Relaxed crystal structures

NaZn(SO4)F (C2/c), relaxed in r2SCAN+U:
{"group": "C2/c", "cell": {"a": 6.637, "b": 8.617, "c": 7.083, "beta": 114.07}, "sites": [["Na", "4e", 0, 0.3356, 0.25], ["Zn", "4a", 0, 0, 0], ["S", "4e", 0, 0.68, 0.25], ["O", "8f", 0.1067, 0.2216, 0.6446], ["O", "8f", 0.1654, 0.4218, 0.9054], ["F", "4e", 0, 0.0852, 0.25]]}
